Relaxed surfaces of AcOH (Pnma)

Miller indices refer to the conventional cell with roughly a = 6.5 Å, b = 4.0 Å, c = 7.5 Å. A slab's termination, or an adsorbate's site, needn't be the most stable one. Unless it was free, the lattice is the bulk crystal's, which may come from another functional.

A (101) slab (12 Ac, 12 H and 12 O atoms), relaxed in r2SCAN:
36
Lattice="4.0654 0 0 0 9.9261 0 0 0 29.1785" pbc="T T F"
H 1.016 1.3 7.474
Ac 3.049 9.505 8.186
H 3.049 7.077 8.547
O 1.016 4.599 8.615
Ac 3.049 3.47 8.997
O 1.016 8.923 9.278
O 3.049 1.094 9.967
Ac 1.016 6.476 10.126
O 3.049 5.144 10.757
H 1.016 3 11.209
Ac 1.016 0.454 11.317
H 3.049 8.364 11.387
H 1.016 6.161 12.79
Ac 3.049 4.014 12.975
H 3.049 1.387 13.058
O 1.016 9.185 13.478
Ac 3.049 7.857 13.957
O 1.016 3.334 14.243
O 3.049 5.557 14.936
Ac 1.016 1.034 15.222
O 3.049 9.633 15.7
H 1.016 7.504 16.12
Ac 1.016 4.877 16.204
H 3.049 2.731 16.389
H 1.016 0.528 17.791
Ac 3.049 8.438 17.862
H 3.049 5.891 17.97
O 1.016 3.747 18.421
Ac 3.049 2.416 19.052
O 1.016 7.798 19.212
O 3.049 9.895 19.9
Ac 1.016 5.422 20.182
H 1.016 1.814 20.631
O 3.049 4.293 20.563
Ac 1.016 9.312 20.993
H 3.049 7.591 21.705

A (201) slab (16 Ac, 16 H and 16 O atoms), relaxed in r2SCAN:
48
Lattice="4.0654 0 0 0 16.1779 0 0 0 27.179" pbc="T T F"
O 1.016 1.855 7.938
Ac 3.049 0.655 8.073
O 3.049 14.417 8.233
H 3.049 4.366 8.633
H 3.049 11.633 8.828
Ac 3.049 6.79 9.093
H 1.016 8.672 9.125
Ac 1.016 13.343 9.111
Ac 1.016 3.277 9.936
O 1.016 5.875 9.926
H 1.016 15.769 9.963
O 3.049 1.834 10.175
Ac 3.049 10.252 10.924
O 1.016 11.597 10.908
O 3.049 7.676 11.244
H 3.049 13.709 11.268
H 3.049 4.717 11.762
Ac 3.049 0.052 11.928
Ac 1.016 6.641 12.325
H 1.016 2.213 12.396
O 1.016 15.236 12.943
H 1.016 9.155 12.952
O 3.049 11.315 13.144
Ac 1.016 12.754 13.118
O 1.016 4.863 14.035
Ac 3.049 3.424 14.061
O 3.049 0.941 14.236
H 3.049 7.023 14.227
H 3.049 13.965 14.783
Ac 3.049 9.537 14.854
Ac 1.016 16.126 15.251
H 1.016 11.461 15.417
H 1.016 2.469 15.911
O 1.016 8.502 15.935
O 3.049 4.581 16.271
Ac 1.016 5.926 16.255
O 1.016 14.344 17.004
H 3.049 0.409 17.216
Ac 3.049 12.901 17.243
O 3.049 10.303 17.253
Ac 3.049 2.835 18.068
H 3.049 7.506 18.054
Ac 1.016 9.388 18.086
H 1.016 4.545 18.351
H 1.016 11.812 18.546
O 1.016 1.761 18.946
Ac 1.016 15.522 19.106
O 3.049 14.322 19.241

A (001) slab (8 Ac, 8 H and 8 O atoms), relaxed in r2SCAN:
24
Lattice="4.0654 0 0 0 6.6429 0 0 0 29.394" pbc="T T F"
H 1.016 3.545 7.963
Ac 3.049 5.137 8.576
O 3.049 0.835 8.674
Ac 1.016 1.522 9.806
O 1.016 5.637 9.783
H 3.049 3.548 10.48
H 3.049 0.057 11.637
O 1.016 2.286 12.219
Ac 1.016 4.791 12.16
O 3.049 4.273 13.467
Ac 3.049 1.79 13.564
H 1.016 6.438 14.15
H 1.016 3.117 15.244
Ac 3.049 5.111 15.83
O 3.049 0.951 15.927
Ac 1.016 1.47 17.234
O 1.016 5.608 17.175
H 3.049 3.378 17.757
H 3.049 0.227 18.914
O 1.016 2.315 19.611
Ac 1.016 4.844 19.588
O 3.049 4.156 20.72
Ac 3.049 1.815 20.818
H 1.016 0.224 21.431
